Relaxed point defects in Ag2Te3O8 (P-1)

Each is one defect in a periodic cell, named by the atoms that it adds and removes. Nearby atoms may have rearranged, and its site needn't be the most stable one. Unless it was free, the lattice is the bulk crystal's, which may come from another functional.

O in place of one Te atom (Ag10O41Te14, charge -8), loosely relaxed in r2SCAN:
65
Lattice="-7.7683 0.2041 6.0188 -0.7341 -6.895 -7.1978 1.6941 -10.6661 4.4134" pbc="T T T"
O -1.449 -7.146 -4.981
O -0.226 -11.707 -4.222
Ag -1.151 -8.245 -2.802
O -2.705 -6.391 -2.729
Te -0.555 -4.77 -2.575
O -2.442 -10.309 -2.486
O -2.915 -13.218 -1.906
Te -1.204 -12.042 -1.934
O 0.472 -10.757 -1.875
O -4.306 -4.61 -1.518
O 0.179 -13.556 -1.103
O -4.63 -7.338 -1.045
Te -3.179 -6.074 -0.96
O -1.586 -4.872 -0.889
O -6.715 -5.485 -0.827
O -7.003 -8.615 -0.741
Ag -0.712 -15.664 -0.649
O -1.977 -7.625 -0.492
Te -3.848 -13.455 -0.231
O -1.503 -11.56 -0.153
O -2.873 -15.004 0.034
Ag -3.003 -10.024 0.302
Te -5.989 -7.688 0.484
Ag -5.177 -4.187 0.815
O 0.316 -8.731 0.915
Te -0.695 -7.193 0.908
O -3.415 -5.737 0.851
Ag 0.041 -3.684 0.942
O -4.794 -9.051 0.997
O -5.036 -14.442 1.391
Te -2.355 -1 1.613
O 0.417 -13.711 1.67
Te -4.315 -16.14 1.883
O -7.003 -3.487 1.914
O -1.844 -2.818 1.942
O -7.103 -8.823 2.086
O -1.837 -8.197 2.127
Ag -7.076 -13.704 2.18
Ag -1.568 -13.088 2.421
O -3.332 -11.666 2.375
Te -6.383 -10.556 2.385
Te -0.566 -9.893 3.058
Ag -3.726 -7.652 3.153
O -5.308 -5.999 3.322
O -3.998 -2.28 3.417
Te -3.102 -3.876 3.469
O -4.81 -9.83 3.751
O -5.216 -12.558 4.146
O -0.031 -11.59 4.225
Te -3.611 -11.322 4.202
O -0.16 -8.513 4.229
Ag -6.009 -1.665 4.185
O -2.236 -9.998 4.339
O -6.835 -4.021 4.556
O -2.464 -12.749 4.71
O -7.28 -6.65 5.025
Te -5.674 -5.605 5.106
O -4.179 -4.349 5.111
Ag -5.715 -9.271 5.83
O -4.557 -7.158 5.751
Te -6.143 -12.506 5.872
O -4.154 -11.133 6.018
O -5.931 -5.184 6.876
O -5.393 -10.224 8.208
O -6.292 -9.537 9.124

O in place of one Te atom (Ag10O41Te14, charge +1, atomic moments summing to 0.9 μB), loosely relaxed in r2SCAN:
65
Lattice="-7.7683 0.2041 6.0188 -0.7341 -6.895 -7.1978 1.6941 -10.6661 4.4134" pbc="T T T"
O -1.241 -6.635 -5.491
O -0.696 -12.031 -3.634
Ag -1.406 -8.411 -3.024
O -2.826 -6.582 -2.783
Te -0.678 -4.936 -2.717
O -2.611 -13.063 -1.905
O -2.18 -10.2 -1.92
Te -1.14 -11.763 -1.826
O 0.547 -10.685 -1.72
O -4.447 -4.68 -1.594
O 0.12 -13.344 -1.387
Ag -1.074 -15.514 -1.02
O -4.722 -7.434 -1.048
Te -3.23 -6.187 -1.001
O -1.707 -4.956 -1.008
O -7.259 -8.207 -0.639
Te -3.798 -13.235 -0.304
O -2.003 -7.632 -0.347
O -1.508 -1.191 -0.215
O -2.954 -14.895 0.03
O -1.427 -11.659 0.083
Ag -3.037 -10.157 0.195
Te -5.838 -7.702 0.607
O -4.981 -9.35 0.83
Te -0.55 -7.025 0.768
O -3.582 -5.754 0.794
O 0.274 -8.704 1.045
Ag -5.163 -4.317 1.121
Ag 0.062 -3.823 1.145
O -5.041 -14.292 1.268
O 0.242 -13.922 1.348
Te -2.448 -1.268 1.505
Te -4.137 -15.925 1.579
O -7.177 -3.719 1.638
O -1.583 -2.787 2.042
Ag -6.932 -13.545 2.206
Ag -1.551 -13.038 2.212
O -7.073 -8.735 2.178
O -1.692 -7.99 2.412
O -3.163 -11.549 2.455
Te -6.237 -10.382 2.576
Te -0.925 -9.718 2.624
O -4.361 -3.106 2.997
Ag -3.496 -7.049 3.116
O -5.283 -16.103 3.274
O -5.318 -5.93 3.293
O -4.761 -9.71 3.671
O 0.529 -9.157 3.78
O -3.618 -3.83 3.865
Ag -5.818 -1.727 3.892
O -5.028 -12.463 4.229
Te -3.529 -11.179 4.271
O -2.03 -9.893 4.283
O -6.994 -4.076 4.437
O -2.28 -12.632 4.811
Te -5.748 -5.49 5.048
O -7.219 -6.746 5.098
O -4.317 -4.014 5.112
O -4.437 -6.911 5.646
Te -6.2 -12.656 5.834
O -3.924 -10.78 6.053
Ag -5.619 -9.29 6.156
O -6.022 -5.009 6.833
O -5.62 -10.813 8.575
Te -6.009 -10.46 10.364

O in place of one Te atom (Ag10O41Te14, charge -1, atomic moments summing to 0.9 μB), loosely relaxed in r2SCAN:
65
Lattice="-7.7683 0.2041 6.0188 -0.7341 -6.895 -7.1978 1.6941 -10.6661 4.4134" pbc="T T T"
O -1.051 -6.447 -5.397
O -0.591 -12.065 -3.653
Ag -1.266 -8.236 -3.023
O -2.893 -6.667 -2.816
Te -0.617 -4.88 -2.758
O -2.132 -10.213 -2.181
O -2.609 -13.04 -2.014
Te -1.12 -11.749 -1.873
O 0.564 -10.672 -1.728
O -4.45 -4.714 -1.657
O 0.155 -13.365 -1.4
Te -8.473 -6.669 -1.157
O -1.733 -4.969 -1.082
O -4.735 -7.471 -1.028
Te -3.237 -6.198 -1.045
Ag -1.09 -15.697 -0.866
O -7.256 -8.159 -0.551
Ag -3.391 -9.801 -0.485
O -1.971 -7.657 -0.409
Te -3.66 -13.126 -0.348
O -2.913 -14.827 0.002
O -1.471 -11.714 -0.021
O -1.508 -1.193 0.011
Te -5.832 -7.623 0.668
O -3.582 -5.801 0.737
Te -0.584 -7.109 0.818
O -4.97 -9.283 0.891
O 0.273 -8.771 1.069
Ag -5.129 -4.278 1.126
Ag 0.127 -3.86 1.112
O -4.989 -14.199 1.303
O 0.249 -13.874 1.374
Te -4.191 -15.876 1.54
O -7.172 -3.661 1.705
Te -2.547 -1.623 1.663
O -1.806 -3.27 1.764
O -7.026 -8.687 2.22
Ag -6.89 -13.616 2.277
O -1.773 -8.132 2.337
Ag -1.601 -13.139 2.36
O -3.157 -11.502 2.536
Te -6.2 -10.358 2.581
Te -0.96 -9.821 2.658
O -4.273 -2.879 2.954
O -5.287 -16.076 3.215
Ag -3.561 -7.171 3.162
O -5.426 -5.958 3.304
O -4.77 -9.674 3.725
O 0.479 -9.182 3.815
O -3.621 -3.866 3.751
Ag -5.809 -1.736 4.057
O -5.033 -12.418 4.294
Te -3.54 -11.141 4.328
O -2.026 -9.882 4.336
O -7.002 -4.066 4.476
O -2.324 -12.648 4.844
O -4.288 -3.959 4.983
Te -5.723 -5.501 5.068
O -7.183 -6.757 5.198
O -4.367 -6.847 5.65
Te -6.265 -12.617 5.875
O -3.889 -10.731 6.109
Ag -5.589 -9.241 6.199
O -5.884 -4.935 6.826
O -5.713 -10.891 8.676

O in place of one Te atom (Ag10O41Te14, charge -3, atomic moments summing to 0.9 μB), loosely relaxed in r2SCAN:
65
Lattice="-7.7683 0.2041 6.0188 -0.7341 -6.895 -7.1978 1.6941 -10.6661 4.4134" pbc="T T T"
O -1.056 -6.481 -5.425
O -0.572 -12.02 -3.565
Ag -1.343 -8.275 -2.976
O -2.98 -6.664 -2.837
Te -0.612 -4.884 -2.748
O -2.096 -10.264 -2.052
O -2.553 -13.1 -1.913
Te -1.096 -11.778 -1.765
O -4.452 -4.748 -1.602
O 0.209 -13.416 -1.414
O -1.757 -4.974 -1.1
O -4.791 -7.457 -1.025
Te -3.212 -6.268 -1.025
Ag -1.014 -15.643 -0.889
O -7.302 -8.19 -0.588
O -1.949 -7.662 -0.496
Te -3.717 -13.313 -0.316
Ag -3.326 -9.813 -0.314
O -1.529 -1.172 -0.073
O -2.854 -14.95 0.059
O -1.241 -11.748 0.093
Te -5.881 -7.644 0.654
Te -0.444 -6.896 0.737
O -3.57 -5.872 0.752
O -5.067 -9.321 0.852
O 0.339 -8.59 1.113
Ag -5.036 -4.275 1.164
Ag 0.192 -3.814 1.2
O -4.933 -14.305 1.303
O 0.244 -13.889 1.343
Te -4.132 -15.988 1.59
Te -2.611 -1.526 1.633
O -7.147 -3.694 1.697
O -1.764 -3.122 1.796
O -7.116 -8.749 2.202
Ag -6.88 -13.659 2.262
Ag -1.63 -13.141 2.299
O -1.778 -8.048 2.391
O -3.206 -11.504 2.457
Te -6.276 -10.405 2.594
Te -0.962 -9.702 2.601
O -4.215 -2.579 2.836
Ag -3.623 -7.197 3.068
O -5.294 -16.119 3.221
O -5.419 -6.009 3.267
O -4.788 -9.68 3.673
O 0.478 -9.148 3.82
O -3.509 -3.466 3.791
Ag -5.926 -1.79 4.034
O -5.027 -12.435 4.262
Te -3.55 -11.135 4.253
O -7.16 -10.484 4.345
O -2.036 -9.893 4.282
Te 1.686 -10.655 4.397
O -7.044 -4.019 4.471
O -2.312 -12.628 4.744
O -7.226 -6.725 5.03
O -4.163 -3.423 4.966
Te -5.662 -5.504 5.073
O -4.323 -7.12 5.704
Te -6.237 -12.652 5.873
O -3.884 -10.743 6.042
Ag -5.586 -9.23 6.185
O -6.434 -5.537 7.087
O -5.724 -10.83 8.623

O in place of one Te atom (Ag10O41Te14, charge -5, atomic moments summing to 0.9 μB), loosely relaxed in r2SCAN:
65
Lattice="-7.7683 0.2041 6.0188 -0.7341 -6.895 -7.1978 1.6941 -10.6661 4.4134" pbc="T T T"
O -1.421 -7.112 -5.04
O -0.81 -12.406 -3.73
Ag -1.191 -8.215 -2.734
O -2.762 -6.474 -2.701
O -2.351 -10.405 -2.568
Te -0.556 -4.785 -2.634
O -2.715 -13.114 -1.97
Te -1.168 -11.921 -1.976
O 0.354 -10.739 -1.959
O -4.269 -4.632 -1.519
O 0.012 -13.416 -1.263
O -4.587 -7.402 -0.944
Te -3.114 -6.119 -0.913
O -6.639 -5.59 -0.902
O -1.568 -4.893 -0.923
O -7.106 -8.532 -0.812
Ag -0.724 -15.679 -0.685
O -1.899 -7.638 -0.442
Te -3.697 -13.313 -0.234
O -1.563 -11.523 -0.186
O -2.786 -14.904 0.028
Ag -3.021 -9.892 0.35
Te -6.116 -7.543 0.367
O -3.397 -5.709 0.871
Ag -5.195 -4.207 0.85
O -5.043 -9.136 1.006
O 0.429 -8.728 1.047
Te -0.6 -7.194 0.962
Ag 0.076 -3.745 1.07
O -4.912 -14.411 1.419
O 0.331 -13.767 1.537
Te -2.29 -1.021 1.589
Te -4.102 -16.067 1.847
O -7.141 -3.527 1.77
O -1.779 -2.856 1.906
O -7.229 -8.718 2.109
O -1.847 -8.284 2.103
Ag -6.911 -13.981 2.343
O -3.462 -11.651 2.323
Te -6.208 -10.275 2.29
Ag -1.567 -13.083 2.476
Te -0.738 -9.941 3.019
Ag -3.604 -7.374 3.037
O -5.294 -5.98 3.375
Te -3.086 -3.925 3.413
O -3.9 -2.287 3.375
O -4.928 -9.787 3.649
O -5.314 -12.528 4.105
O -0.103 -11.656 4.162
Te -3.676 -11.381 4.162
O -0.135 -8.669 4.202
Ag -5.839 -1.699 4.215
O -2.346 -10.002 4.261
O -6.835 -4.009 4.49
O -2.557 -12.783 4.686
O -4.131 -4.308 5.119
O -7.189 -6.676 5.157
Te -5.653 -5.53 5.157
Te -6.264 -12.515 5.829
O -4.439 -7.012 5.803
O -4.246 -11.043 5.939
Ag -5.591 -9.186 5.921
O -5.976 -5.028 6.92
O -5.454 -10.401 8.134
O -6.231 -9.794 9.058

O in place of one Te atom (Ag10O41Te14, charge -7, atomic moments summing to 0.9 μB), loosely relaxed in r2SCAN:
65
Lattice="-7.7683 0.2041 6.0188 -0.7341 -6.895 -7.1978 1.6941 -10.6661 4.4134" pbc="T T T"
O -1.386 -7.096 -5.016
O -0.788 -12.345 -3.792
Ag -1.129 -8.199 -2.74
O -2.745 -6.464 -2.747
Te -0.537 -4.761 -2.585
O -2.438 -10.29 -2.528
O -2.794 -13.072 -2.109
Te -1.157 -11.91 -2.002
O 0.513 -10.657 -1.953
O -4.309 -4.666 -1.526
O 0.1 -13.468 -1.268
O -4.59 -7.449 -1.018
Te -3.167 -6.117 -0.974
O -6.655 -5.683 -0.895
O -1.596 -4.897 -0.921
O -7.062 -8.615 -0.726
Ag -0.675 -15.635 -0.625
O -1.963 -7.651 -0.493
Te -3.602 -13.189 -0.3
O -2.73 -14.785 -0.021
O -1.873 -11.905 0.021
Te -6.049 -7.566 0.377
Ag -2.904 -9.948 0.498
O 0.218 -8.899 0.799
O -3.42 -5.769 0.835
Ag -5.189 -4.256 0.841
Te -0.679 -7.301 0.932
O -4.943 -9.106 1.036
Ag 0.086 -3.807 1.177
O -4.964 -14.439 1.466
O 0.393 -13.726 1.607
Te -2.255 -1.025 1.645
Te -4.27 -16.135 1.792
O -7.072 -3.477 1.802
O -1.768 -2.841 1.949
O -1.898 -8.289 2.094
Ag -6.964 -13.831 2.221
O -7.115 -8.66 2.15
Ag -1.609 -13.153 2.412
O -3.426 -11.654 2.355
Te -6.129 -10.239 2.367
Te -0.561 -9.998 3.101
Ag -3.614 -7.369 3.117
O -5.291 -5.857 3.341
O -4.002 -2.257 3.396
Te -3.163 -3.882 3.499
O -4.788 -9.755 3.666
O -5.271 -12.52 4.084
O -0.013 -11.64 4.227
Te -3.609 -11.404 4.195
Ag -6.016 -1.659 4.195
O -0.19 -8.622 4.259
O -2.264 -10.082 4.366
O -6.849 -3.977 4.55
O -2.502 -12.837 4.684
O -7.224 -6.655 5.058
Te -5.669 -5.564 5.159
O -4.184 -4.275 5.181
O -4.463 -7.016 5.696
Te -6.207 -12.489 5.802
Ag -5.562 -9.122 5.903
O -4.236 -11.129 5.96
O -6.021 -5.105 6.93
O -5.342 -10.199 8.196
O -6.289 -9.55 9.1
